Relaxed structures from a DFT study of self-trapped holes (a peroxide at charge +2) in amorphous In-Ga oxide (In:Ga = 1:1)

They can include metastable forms and reference structures, such as a clean host or a free molecule. Learned potentials proposed many of the starting structures, and made any amorphous part.

A periodic cell (Ga36In36O108, charge +2), relaxed in r2SCAN:
180
Lattice="13.3057 0 0 0 13.3057 0 0 0 13.3057" pbc="T T T"
O 13.156 8.828 0.043
O 11.541 11.022 0.046
O 1.898 6.036 0.449
In 0.551 1.566 0.544
O 5.281 2.68 0.657
Ga 11.598 4.128 0.682
In 5.858 8.449 0.715
O 8.067 4.327 0.766
O 6.029 5.984 0.917
O 6.073 10.502 0.875
Ga 9.111 2.841 1.133
In 3.902 6.247 1.1
Ga 2.07 11.618 1.239
Ga 7.806 0.12 1.31
Ga 3.535 2.799 1.382
O 12.573 5.517 1.356
O 9.38 12.554 1.424
O 12.171 0.503 1.475
In 12.271 9.8 1.677
O 1.518 0.078 1.819
O 9.58 9.684 1.762
O 10.592 3.472 2.035
O 7.981 1.777 2.053
O 8.794 6.629 2.071
O 0.558 2.834 2.236
In 1.036 4.866 2.233
O 0.582 10.995 2.166
O 3.191 4.409 2.297
O 4.544 7.857 2.313
O 6.323 13.103 2.327
O 3.499 11.801 2.468
In 7.181 5.346 2.628
O 11.614 8.017 2.614
Ga 9.72 8.06 2.632
Ga 12.918 12.559 2.557
O 3.899 1.617 2.741
Ga 9.633 11.279 2.69
In 6.013 1.889 2.84
In 5.543 11.248 2.849
Ga 2.889 0.145 3.135
O 5.717 3.948 3.234
O 11.424 11.303 3.213
O 0.99 6.625 3.421
O 6.217 9.398 3.683
O 8.35 3.957 3.765
Ga 12.537 7.043 3.876
O 8.28 11.353 3.926
In 10.321 4.272 4.037
Ga 4.141 4.435 4.012
In 0.122 1.897 4.075
Ga 5.117 7.801 4.087
O 12.03 5.324 4.231
O 12.788 13.251 4.243
O 6.584 6.643 4.29
O 3.745 6.198 4.408
O 9.188 8.498 4.358
O 2.085 0.58 4.694
Ga 7.731 9.677 4.66
O 6.79 1.576 4.782
O 11.612 2.752 4.942
O 1.198 3.458 4.934
Ga 2.088 6.784 4.927
O 5.729 12.146 4.887
Ga 11.542 11.983 5.107
In 7.65 13.04 5.067
Ga 7.621 3.123 5.245
O 12.063 7.917 5.449
O 10.092 13.215 5.392
O 4.064 3.324 5.453
O 1.555 8.514 5.461
O 9.182 5.691 5.661
O 4.45 8.449 5.728
Ga 7.376 6.045 5.829
Ga 10.432 8.7 5.764
O 10.496 10.521 5.78
O 2.974 11.229 5.862
Ga 10.601 1.573 5.96
In 13.03 4.516 5.956
In 2.462 2.195 6.149
Ga 2.942 9.461 6.146
O 6.679 4.353 6.219
O 9.063 2.594 6.263
O 1.1 6.075 6.31
In 1.369 12.575 6.432
O 7.804 9.841 6.455
O 12.761 11.774 6.468
In 4.625 12.284 6.574
O 0.618 1.289 6.796
In 0.194 7.889 7.059
O 7.876 12.906 7.145
O 3.174 0.353 7.245
In 9.285 11.364 7.24
In 4.887 4.05 7.255
O 11.62 5.425 7.269
Ga 9.908 6.012 7.308
O 9.728 7.888 7.33
O 6.885 6.952 7.396
O 3.798 5.778 7.649
O 11.183 1.978 7.688
In 4.674 7.606 7.729
O 0.28 3.91 8.003
Ga 7.688 8.757 7.997
O 2.848 8.869 7.956
Ga 12.991 2.129 8.104
O 3.112 3.073 8.088
O 12.301 9.201 8.197
O 1.185 11.237 8.199
Ga 12.564 11.107 8.287
In 9.357 2.825 8.352
O 5.847 9.129 8.44
O 5.532 11.965 8.421
O 9.041 4.925 8.603
O 10.857 11.867 8.56
Ga 6.919 0.022 8.701
O 5.446 1.273 8.734
In 2.143 4.953 8.698
O 0.549 6.557 8.881
O 8.88 10.063 8.871
Ga 12.385 5.382 8.966
O 5.939 4.247 9.084
In 3.4 1.227 9.183
O 7.816 1.781 9.184
Ga 2.065 10.017 9.207
In 10.494 8.54 9.293
In 7.244 5.84 9.404
Ga 5.273 10.506 9.484
O 13.105 1.382 9.743
O 10.99 6.529 9.697
O 8.183 7.781 9.692
Ga 6.171 2.607 9.803
O 3.53 10.676 10.151
O 2.806 6.541 10.271
In 9.675 11.58 10.314
O 12.993 11.611 10.293
O 7.729 12.704 10.251
O 9.893 2.828 10.447
O 12.2 4.187 10.388
O 5.712 7.022 10.379
Ga 1.165 7.308 10.521
O 1.061 9.113 10.502
O 2.301 13.29 10.508
O 1.756 3.896 10.622
Ga 0.45 13.215 10.643
In 10.07 4.929 10.765
O 4.228 2.286 10.901
Ga 6.95 8.317 10.992
O 10.888 9.718 10.973
O 6.174 9.992 11.008
O 10.407 0.082 11.246
In 11.671 2.001 11.18
In 8.553 1.216 11.312
O 8.003 5.364 11.437
Ga 4.236 6.601 11.382
Ga 3.163 11.933 11.49
O 6.802 2.57 11.568
O 0.08 6.341 11.637
Ga 0.333 4.491 11.673
Ga 3.099 3.51 11.82
In 12.897 10.18 11.763
O 4.79 12.574 12.018
O 12.999 0.53 12.227
O 4.379 4.864 12.195
O 8.705 11.137 12.163
In 6.673 11.508 12.358
In 5.3 1.218 12.457
O 7.57 8.129 12.74
O 12.703 3.189 12.784
In 6.395 4.316 12.792
O 10.621 5.16 12.781
O 4.261 7.695 12.839
O 1.981 11.37 12.763
O 7.197 0.228 12.882
In 9.772 9.639 12.896
O 9.814 1.815 13.071
O 2.593 2.244 13.207
O 1.702 4.648 13.229
In 12.245 6.983 13.248
O 10.337 7.735 13.221
In 8.787 6.313 13.271
In 10.914 13.091 13.294

A periodic cell (Ga36In36O108, charge +2), relaxed in HSE06:
180
Lattice="13.3057 0 0 0 13.3057 0 0 0 13.3057" pbc="T T T"
O 13.111 8.835 0.027
In 10.927 13.101 0.002
O 11.546 11.031 0.053
O 1.919 6.033 0.441
In 0.551 1.585 0.562
O 5.279 2.649 0.633
Ga 11.59 4.157 0.671
O 8.064 4.337 0.748
In 5.817 8.469 0.694
O 5.988 5.911 0.93
O 6.047 10.506 0.881
Ga 9.104 2.853 1.11
In 3.906 6.242 1.111
Ga 7.811 0.126 1.294
O 12.569 5.545 1.332
Ga 2.084 11.636 1.255
Ga 3.555 2.791 1.386
O 9.382 12.556 1.415
O 12.185 0.501 1.474
In 12.286 9.805 1.68
O 1.519 0.09 1.84
O 9.585 9.699 1.758
O 7.965 1.79 2.014
O 10.58 3.491 2.012
O 8.753 6.657 2.049
O 0.53 2.863 2.242
In 1.035 4.883 2.188
O 0.584 11.005 2.157
O 3.184 4.399 2.294
O 4.564 7.853 2.304
O 6.346 13.097 2.33
O 3.501 11.816 2.494
In 7.17 5.339 2.623
O 11.6 8.031 2.608
Ga 9.704 8.07 2.616
Ga 12.926 12.565 2.565
O 3.917 1.608 2.741
Ga 9.643 11.29 2.691
In 6.024 1.876 2.848
In 5.54 11.264 2.858
Ga 2.885 0.159 3.159
O 5.712 3.929 3.233
O 11.431 11.313 3.215
O 0.966 6.612 3.41
O 6.205 9.425 3.707
O 8.351 3.971 3.768
Ga 12.515 7.036 3.862
O 8.3 11.361 3.938
In 10.321 4.254 4.016
Ga 4.139 4.434 4.007
In 0.092 1.915 4.06
Ga 5.124 7.809 4.081
O 12.786 13.274 4.237
O 11.995 5.332 4.25
O 6.572 6.635 4.285
O 9.186 8.512 4.345
O 3.723 6.198 4.384
O 2.089 0.579 4.72
Ga 7.734 9.689 4.663
O 6.836 1.57 4.764
O 11.583 2.746 4.918
Ga 2.072 6.791 4.904
O 5.738 12.159 4.898
O 1.15 3.416 4.989
Ga 11.549 11.994 5.113
In 7.657 13.032 5.08
Ga 7.629 3.13 5.25
O 12.054 7.924 5.43
O 10.106 13.223 5.394
O 4.023 3.352 5.465
O 1.557 8.516 5.465
O 9.159 5.683 5.677
O 4.438 8.433 5.722
Ga 7.36 6.04 5.828
Ga 10.423 8.702 5.756
O 10.508 10.523 5.79
O 2.985 11.227 5.892
Ga 10.591 1.581 5.96
In 13.018 4.53 5.966
In 2.454 2.186 6.168
O 6.649 4.349 6.194
Ga 2.944 9.458 6.151
O 9.058 2.597 6.279
O 1.067 6.095 6.277
O 7.824 9.82 6.458
O 12.78 11.778 6.458
In 1.389 12.574 6.462
In 4.635 12.278 6.578
O 0.668 1.259 6.887
In 0.176 7.887 7.033
O 7.902 12.879 7.142
In 4.869 4.074 7.249
O 3.216 0.355 7.254
O 11.61 5.409 7.282
Ga 9.902 6.008 7.308
O 9.746 7.881 7.327
In 9.297 11.339 7.251
O 6.873 6.943 7.394
O 11.198 2.003 7.673
O 3.788 5.783 7.678
In 4.673 7.606 7.717
O 0.289 3.918 8.009
Ga 7.684 8.747 8.005
O 2.874 8.883 7.959
Ga 12.998 2.139 8.127
O 3.13 3.07 8.101
O 12.313 9.192 8.188
O 1.18 11.224 8.199
Ga 12.57 11.099 8.27
In 9.384 2.836 8.357
O 5.845 9.114 8.447
O 5.567 11.94 8.399
O 9.044 4.924 8.612
O 10.866 11.84 8.569
Ga 6.947 0.001 8.697
In 2.145 4.936 8.729
O 5.474 1.229 8.798
O 0.553 6.557 8.871
O 8.901 10.041 8.87
Ga 12.384 5.398 8.972
O 5.966 4.228 9.052
In 3.425 1.226 9.187
O 7.85 1.78 9.166
Ga 2.072 10.017 9.209
In 10.507 8.542 9.284
In 7.24 5.836 9.409
Ga 5.27 10.5 9.478
O 10.983 6.538 9.701
O 8.155 7.775 9.69
O 13.071 1.389 9.766
Ga 6.224 2.601 9.778
O 3.53 10.698 10.139
O 7.786 12.711 10.23
O 2.79 6.522 10.289
In 9.685 11.572 10.318
O 13.025 11.621 10.311
O 12.197 4.209 10.393
O 5.698 7.002 10.379
O 9.911 2.828 10.451
Ga 1.16 7.308 10.511
O 1.069 9.111 10.499
O 2.304 13.298 10.501
O 1.751 3.896 10.64
Ga 0.453 13.236 10.659
In 10.067 4.933 10.764
O 4.211 2.262 10.921
Ga 6.922 8.305 10.988
O 10.906 9.719 10.965
O 6.157 9.987 11.008
In 11.67 2.011 11.206
O 10.413 0.063 11.275
In 8.572 1.204 11.302
O 8.007 5.359 11.428
Ga 4.229 6.574 11.385
Ga 3.174 11.948 11.487
O 6.814 2.559 11.553
O 0.074 6.356 11.639
Ga 0.329 4.508 11.676
In 12.896 10.178 11.746
Ga 3.095 3.488 11.827
O 4.808 12.572 12.007
O 8.675 11.07 12.127
O 13.01 0.562 12.242
O 4.382 4.837 12.173
In 5.326 1.207 12.426
In 6.665 11.483 12.373
O 7.493 8.083 12.742
O 12.697 3.211 12.788
In 6.382 4.293 12.799
O 10.608 5.184 12.773
O 4.252 7.668 12.842
O 2.031 11.388 12.787
O 7.208 0.202 12.864
In 9.821 9.67 12.904
O 9.814 1.819 13.062
O 2.569 2.267 13.236
O 1.699 4.681 13.226
In 12.206 6.995 13.219
O 10.303 7.746 13.198
In 8.758 6.326 13.257

A periodic cell (Ga36In36O108), relaxed in r2SCAN:
180
Lattice="13.3057 0 0 0 13.3057 0 0 0 13.3057" pbc="T T T"
O 11.567 10.992 0.014
In 10.965 13.055 0.032
O 2.931 4.572 0.075
O 10.367 7.704 0.075
In 0.686 1.494 0.437
O 5.272 2.737 0.604
Ga 11.945 4.05 0.808
O 8.228 4.406 0.757
O 5.964 5.767 0.838
In 6.137 8.208 0.859
O 6.105 10.339 0.889
Ga 9.253 2.883 1.084
In 3.884 6.136 1.082
Ga 3.438 3.048 1.237
Ga 2.15 11.675 1.217
Ga 7.837 0.136 1.274
O 12.968 5.496 1.291
O 9.415 12.579 1.444
O 12.228 0.525 1.551
In 12.443 9.821 1.56
O 9.478 9.673 1.745
O 7.955 1.861 1.845
O 8.05 7.197 1.794
O 1.527 0.104 1.863
O 0.23 2.932 1.974
O 10.752 3.381 2.034
O 0.69 11.009 2.161
O 4.615 7.669 2.322
O 6.333 13.122 2.26
O 3.584 11.884 2.38
Ga 9.693 7.95 2.548
O 3.85 1.749 2.6
O 2.996 4.43 2.563
In 7.147 5.397 2.6
Ga 13.02 12.546 2.599
In 5.971 1.963 2.694
O 11.703 8.358 2.653
Ga 9.665 11.232 2.67
In 5.575 11.232 2.788
In 0.905 4.722 2.861
O 10.458 6.308 2.953
Ga 2.973 0.233 3.098
O 5.66 4.006 3.207
O 11.456 11.389 3.194
O 0.921 6.738 3.464
In 12.794 1.974 3.658
O 8.328 3.976 3.685
Ga 12.251 6.917 3.667
O 6.129 9.384 3.697
In 10.297 4.503 3.922
O 8.261 11.351 3.873
Ga 4.124 4.462 4.08
Ga 5.074 7.748 4.146
O 12.353 5.061 4.15
O 12.886 0.001 4.27
O 6.577 6.633 4.319
O 9.124 8.496 4.287
O 3.713 6.226 4.519
O 6.812 1.58 4.606
Ga 7.698 9.656 4.59
O 0.977 3.202 4.704
O 2.429 0.343 4.796
O 5.697 12.149 4.823
O 11.326 2.763 4.902
Ga 2.02 6.818 4.952
In 7.597 13.032 5.003
Ga 11.557 11.973 5.066
Ga 7.616 3.119 5.158
O 11.929 7.713 5.377
O 10.101 13.178 5.391
O 3.943 3.304 5.47
Ga 10.386 8.664 5.648
O 9.147 5.557 5.691
O 1.514 8.473 5.66
O 10.523 10.484 5.73
Ga 7.342 5.985 5.834
O 4.475 8.401 5.809
O 2.977 11.114 5.909
Ga 10.452 1.56 5.99
In 2.353 2.087 6.022
In 13.056 4.392 5.989
O 6.59 4.305 6.105
O 8.879 2.477 6.342
O 1.158 5.928 6.341
Ga 2.97 9.37 6.289
O 7.818 9.848 6.387
O 12.772 11.714 6.417
In 1.386 12.491 6.412
In 4.566 12.305 6.486
O 0.626 1.197 6.884
In 0.011 7.714 6.998
O 7.867 12.89 7.075
O 11.7 5.589 7.231
In 9.295 11.355 7.169
O 3.129 0.28 7.295
In 4.89 3.904 7.267
Ga 9.92 6.008 7.261
O 9.695 7.869 7.27
O 6.928 6.912 7.396
O 11.127 2.013 7.672
O 3.905 5.698 7.692
In 4.754 7.542 7.843
Ga 7.723 8.742 7.909
O 3.047 3.03 8.048
O 0.224 3.839 7.99
Ga 12.937 2.052 8.127
O 3.005 8.834 8.089
O 12.246 9.114 8.172
Ga 12.549 11.018 8.221
O 1.159 11.093 8.156
In 9.286 2.837 8.388
O 5.917 9.167 8.381
O 5.495 12.005 8.353
O 10.865 11.82 8.526
Ga 6.906 0.023 8.63
O 5.444 1.336 8.601
In 2.178 4.947 8.63
O 9.147 4.943 8.616
O 8.891 10.049 8.805
O 6.157 4.147 8.948
Ga 12.373 5.395 8.949
O 0.582 6.492 8.914
In 3.391 1.208 9.145
O 7.811 1.712 9.222
Ga 2.078 9.961 9.23
In 10.446 8.494 9.27
In 7.301 5.814 9.409
Ga 5.269 10.535 9.403
O 8.245 7.769 9.633
O 13.01 1.357 9.798
Ga 6.133 2.571 9.841
O 11.074 6.54 9.811
O 3.53 10.711 10.13
O 2.892 6.535 10.245
O 5.738 7.108 10.191
O 12.988 11.56 10.249
O 7.728 12.635 10.157
O 12.186 4.146 10.303
In 9.634 11.522 10.282
O 9.87 2.818 10.468
Ga 1.247 7.237 10.549
O 1.062 9.039 10.495
O 2.253 13.291 10.491
O 1.863 3.899 10.624
Ga 0.405 13.172 10.637
In 10.144 4.902 10.843
O 4.294 2.193 10.854
Ga 6.971 8.383 10.867
O 6.162 10.029 10.932
O 10.826 9.652 10.978
In 8.522 1.108 11.283
In 11.58 1.928 11.265
Ga 4.379 6.528 11.31
O 10.375 13.303 11.266
O 8.105 5.35 11.423
Ga 0.319 4.374 11.479
O 4.832 4.734 11.52
Ga 3.153 11.955 11.467
O 6.844 2.475 11.585
In 12.836 10.098 11.669
Ga 3.299 3.586 11.774
O 0.327 6.2 11.776
O 8.669 11.082 12.14
O 4.774 12.537 12.07
O 12.949 0.425 12.258
In 6.63 11.405 12.422
In 5.265 1.177 12.518
O 7.629 8.132 12.567
O 12.859 3.152 12.679
O 7.198 0.143 12.848
In 6.499 4.249 12.752
O 4.356 7.531 12.84
O 1.983 11.414 12.757
O 10.836 5.121 12.859
In 9.72 9.591 12.931
O 9.946 1.804 13.032
O 2.652 2.057 13.129
In 12.26 6.885 13.244
O 13.186 8.745 13.211
In 8.816 6.332 13.261

A periodic cell (Ga36In36O108, charge +1, net moment 1 μB), relaxed in r2SCAN:
180
Lattice="13.3057 0 0 0 13.3057 0 0 0 13.3057" pbc="T T T"
In 8.75 6.216 0.087
O 11.604 10.837 0.087
O 10.259 7.679 0.318
In 0.532 1.565 0.535
O 5.274 2.678 0.568
O 8.064 4.195 0.733
O 2.08 5.737 0.668
In 5.963 8.295 0.719
Ga 11.857 4.072 0.826
O 6.639 6.262 0.819
O 5.992 10.386 0.869
Ga 9.181 2.766 1.077
In 2.873 7.594 1.178
Ga 7.882 0.027 1.312
O 12.697 5.648 1.275
Ga 2.244 10.994 1.305
Ga 3.582 2.812 1.402
O 9.437 12.442 1.421
O 12.062 0.569 1.467
In 12.878 9.639 1.523
O 1.801 9.223 1.613
O 9.307 9.61 1.817
O 8.039 1.705 2.007
O 13.292 3.141 1.951
O 10.569 3.529 1.984
O 0.57 11.349 2.067
O 1.25 0.702 2.315
O 4.561 7.882 2.327
O 6.401 13.018 2.32
In 1.01 4.901 2.419
O 9.223 6.272 2.397
O 3.478 11.809 2.432
O 2.968 4.142 2.505
Ga 9.904 7.998 2.507
O 3.996 1.452 2.575
In 7.191 5.306 2.633
O 11.796 8.217 2.638
Ga 12.794 12.672 2.631
Ga 9.707 11.167 2.711
In 6.062 1.833 2.798
In 5.535 11.204 2.85
Ga 2.822 0.133 3.117
O 5.644 3.928 3.065
O 11.433 11.376 3.303
O 1.099 6.734 3.446
In 13.15 2.008 3.725
O 8.312 3.893 3.743
O 6.232 9.359 3.697
In 10.202 4.67 3.776
Ga 12.633 7.164 3.886
O 8.338 11.313 3.946
Ga 4.119 4.406 3.966
O 12.084 5.424 4.118
Ga 5.114 7.783 4.099
O 12.72 0.088 4.332
O 6.585 6.621 4.252
O 9.292 8.469 4.286
O 3.774 6.165 4.434
Ga 7.805 9.609 4.589
O 6.799 1.544 4.749
O 1.071 3.35 4.755
O 2.427 0.345 4.862
O 11.505 2.913 4.856
O 5.756 12.107 4.861
Ga 2.142 6.731 5.022
In 7.683 13.008 5.028
Ga 11.5 12.036 5.136
Ga 7.649 3.079 5.241
O 3.996 3.298 5.421
O 10.054 13.278 5.371
O 12.088 7.94 5.474
O 9.126 5.656 5.615
O 1.569 8.434 5.583
Ga 10.438 8.705 5.741
Ga 7.314 5.996 5.806
O 4.454 8.377 5.76
O 10.502 10.524 5.825
Ga 10.586 1.66 5.866
In 12.933 4.433 5.867
O 2.986 11.138 5.9
In 2.395 2.12 6.043
O 6.618 4.304 6.147
Ga 2.968 9.399 6.225
O 9.011 2.549 6.322
O 1.071 5.955 6.299
O 7.824 9.737 6.403
O 12.743 11.789 6.48
In 4.597 12.306 6.495
In 1.39 12.514 6.454
O 0.693 1.228 6.911
In 0.158 7.818 7.092
O 7.86 12.851 7.114
In 4.86 3.961 7.226
O 11.622 5.514 7.202
Ga 9.865 5.97 7.242
In 9.235 11.306 7.246
O 3.173 0.261 7.333
O 9.721 7.84 7.298
O 6.867 6.877 7.391
O 11.218 2.005 7.609
O 3.796 5.718 7.612
In 4.678 7.537 7.768
O 0.245 3.888 7.945
Ga 7.67 8.689 7.948
O 2.907 8.804 8.022
Ga 12.995 2.095 8.134
O 3.088 3.02 8.057
O 12.26 9.141 8.227
O 1.159 11.105 8.17
Ga 12.534 11.053 8.254
In 9.401 2.77 8.365
O 5.535 11.914 8.357
O 5.857 9.058 8.463
In 2.119 4.905 8.597
O 9.085 4.899 8.6
O 10.815 11.773 8.582
O 5.461 1.243 8.708
Ga 6.908 13.261 8.665
Ga 12.345 5.39 8.894
O 0.563 6.502 8.893
O 8.821 10.001 8.864
O 5.969 4.189 9.039
In 3.404 1.17 9.174
O 7.856 1.702 9.155
Ga 2.081 9.964 9.228
In 10.437 8.472 9.27
In 7.243 5.789 9.427
Ga 5.272 10.487 9.451
O 8.197 7.706 9.637
Ga 6.247 2.55 9.749
O 13.053 1.371 9.805
O 11.056 6.521 9.818
O 12.127 4.12 10.223
O 3.537 10.659 10.154
O 7.73 12.647 10.219
O 2.876 6.536 10.273
In 9.614 11.482 10.322
O 12.969 11.583 10.259
O 9.876 2.765 10.459
O 5.765 6.982 10.492
Ga 1.214 7.232 10.537
O 1.051 9.035 10.475
O 2.285 13.253 10.536
O 1.816 3.902 10.628
Ga 0.441 13.176 10.656
In 10.058 4.871 10.783
O 4.219 2.158 10.914
Ga 7.01 8.329 10.95
O 10.768 9.582 11.014
O 6.211 9.992 10.956
In 8.554 1.109 11.3
In 11.581 1.868 11.272
O 10.418 13.264 11.257
Ga 0.224 4.334 11.415
O 8.033 5.314 11.442
O 6.828 2.507 11.525
Ga 4.251 6.567 11.469
Ga 3.184 11.907 11.52
In 12.775 10.082 11.629
Ga 3.203 3.455 11.749
O 0.277 6.151 11.716
O 4.843 12.535 11.978
O 4.473 4.797 12.081
O 8.726 11.136 12.218
O 13.003 0.442 12.271
In 5.381 1.153 12.447
In 6.667 11.412 12.411
O 7.732 8.254 12.648
O 12.749 3.182 12.663
In 6.424 4.288 12.753
O 10.698 5.133 12.783
O 2.075 11.402 12.841
O 7.242 0.156 12.885
O 4.213 7.769 12.854
O 9.88 1.741 13.012
In 12.069 6.842 13.026
O 13.121 8.598 13.03
In 9.695 9.566 13.002
O 2.446 2.59 13.262
In 10.96 12.904 13.297

A periodic cell (Ga36In36O108, charge +1, net moment 1 μB), relaxed in HSE06:
180
Lattice="13.3057 0 0 0 13.3057 0 0 0 13.3057" pbc="T T T"
In 10.963 12.891 0.007
In 8.735 6.214 0.083
O 11.596 10.833 0.077
O 10.241 7.675 0.296
O 5.259 2.654 0.54
In 0.524 1.576 0.551
O 2.118 5.809 0.635
O 8.045 4.199 0.717
In 5.985 8.293 0.72
Ga 11.839 4.079 0.817
O 6.655 6.276 0.842
O 5.999 10.377 0.886
Ga 9.164 2.773 1.063
O 12.699 5.644 1.242
In 2.912 7.668 1.156
Ga 7.872 0.035 1.295
Ga 2.231 11.027 1.321
Ga 3.592 2.807 1.414
O 9.423 12.444 1.413
O 12.065 0.56 1.457
In 12.876 9.639 1.506
O 1.795 9.247 1.593
O 9.326 9.618 1.814
O 8.013 1.715 1.98
O 13.29 3.157 1.962
O 10.548 3.542 1.966
O 0.545 11.35 2.066
O 1.247 0.709 2.32
In 1.028 4.925 2.341
O 4.575 7.899 2.326
O 6.399 13.017 2.309
O 9.217 6.283 2.398
O 2.952 4.136 2.507
Ga 9.9 8.005 2.51
O 3.468 11.819 2.46
O 4.001 1.455 2.593
In 7.172 5.303 2.634
O 11.795 8.22 2.621
Ga 12.784 12.681 2.645
Ga 9.701 11.179 2.711
In 6.063 1.822 2.812
In 5.533 11.22 2.859
Ga 2.813 0.149 3.138
O 5.624 3.918 3.054
O 11.416 11.405 3.318
O 1.073 6.719 3.423
In 13.156 2.026 3.731
O 8.301 3.912 3.746
O 6.222 9.385 3.724
In 10.185 4.681 3.759
Ga 12.614 7.157 3.875
Ga 4.101 4.403 3.964
O 8.344 11.322 3.957
O 12.043 5.435 4.128
Ga 5.117 7.793 4.097
O 12.699 0.12 4.327
O 6.571 6.616 4.251
O 9.291 8.489 4.283
O 3.751 6.165 4.426
Ga 7.804 9.624 4.598
O 6.842 1.543 4.737
O 11.5 2.921 4.838
O 1.052 3.304 4.827
O 2.399 0.351 4.879
O 5.766 12.128 4.869
Ga 2.116 6.735 4.991
In 7.698 13.006 5.048
Ga 11.497 12.055 5.148
Ga 7.659 3.088 5.248
O 3.973 3.318 5.436
O 10.057 13.296 5.378
O 12.08 7.954 5.455
O 9.109 5.654 5.628
O 1.571 8.437 5.577
Ga 10.433 8.713 5.74
Ga 7.305 5.992 5.805
O 4.444 8.375 5.753
O 10.508 10.531 5.843
Ga 10.59 1.678 5.854
In 12.922 4.437 5.861
O 3 11.141 5.93
In 2.402 2.109 6.07
O 6.598 4.302 6.13
Ga 2.963 9.399 6.225
O 9.024 2.568 6.327
O 1.019 5.983 6.252
O 7.838 9.72 6.413
O 12.757 11.807 6.479
In 4.621 12.283 6.509
In 1.414 12.515 6.489
O 0.759 1.202 7.014
In 0.145 7.815 7.064
O 7.876 12.818 7.117
In 4.845 3.998 7.219
O 11.61 5.478 7.204
Ga 9.863 5.963 7.246
O 3.234 0.267 7.335
O 9.738 7.831 7.295
In 9.244 11.282 7.267
O 6.853 6.871 7.387
O 11.242 2.024 7.589
O 3.779 5.727 7.652
In 4.672 7.541 7.743
O 0.269 3.894 7.951
Ga 7.663 8.68 7.957
O 2.922 8.815 8.02
O 3.122 3.022 8.083
Ga 13.007 2.106 8.155
O 12.27 9.131 8.213
Ga 12.538 11.046 8.239
O 1.156 11.092 8.169
O 5.568 11.881 8.35
In 9.441 2.775 8.364
O 5.852 9.037 8.476
O 9.083 4.89 8.604
O 10.821 11.743 8.598
In 2.128 4.881 8.651
Ga 6.933 13.234 8.671
O 5.491 1.189 8.801
Ga 12.351 5.398 8.885
O 0.574 6.498 8.879
O 8.832 9.981 8.869
O 5.995 4.176 9.012
O 7.898 1.699 9.121
In 3.426 1.169 9.181
Ga 2.081 9.958 9.23
In 10.445 8.469 9.258
In 7.244 5.785 9.431
Ga 5.266 10.471 9.456
O 8.181 7.698 9.631
Ga 6.32 2.547 9.708
O 13.025 1.372 9.822
O 11.041 6.519 9.792
O 12.121 4.134 10.212
O 3.533 10.661 10.151
O 7.79 12.655 10.203
O 2.863 6.524 10.31
In 9.625 11.468 10.334
O 12.993 11.583 10.273
O 9.895 2.756 10.46
O 5.771 6.962 10.505
Ga 1.203 7.226 10.529
O 1.049 9.028 10.471
O 2.287 13.242 10.514
O 1.806 3.914 10.66
Ga 0.445 13.186 10.664
In 10.061 4.868 10.776
Ga 7 8.321 10.948
O 4.167 2.13 10.954
O 10.769 9.572 11.004
O 6.21 9.988 10.956
In 8.569 1.096 11.298
In 11.576 1.851 11.295
O 10.425 13.244 11.291
Ga 0.199 4.342 11.415
O 8.035 5.3 11.436
O 6.831 2.491 11.498
Ga 4.257 6.556 11.477
Ga 3.19 11.915 11.516
In 12.761 10.076 11.612
O 0.243 6.16 11.699
Ga 3.192 3.446 11.776
O 4.854 12.522 11.974
O 4.48 4.786 12.087
O 8.703 11.095 12.201
O 13.022 0.463 12.279
In 5.387 1.142 12.413
In 6.656 11.388 12.43
O 7.719 8.243 12.643
O 12.729 3.189 12.665
In 6.424 4.257 12.735
O 10.685 5.144 12.77
O 7.239 0.138 12.867
O 4.244 7.774 12.851
O 2.109 11.431 12.861
O 9.861 1.743 13.006
In 12.052 6.848 13.021
O 13.092 8.606 13.021
In 9.699 9.564 13.004
O 2.42 2.624 13.3
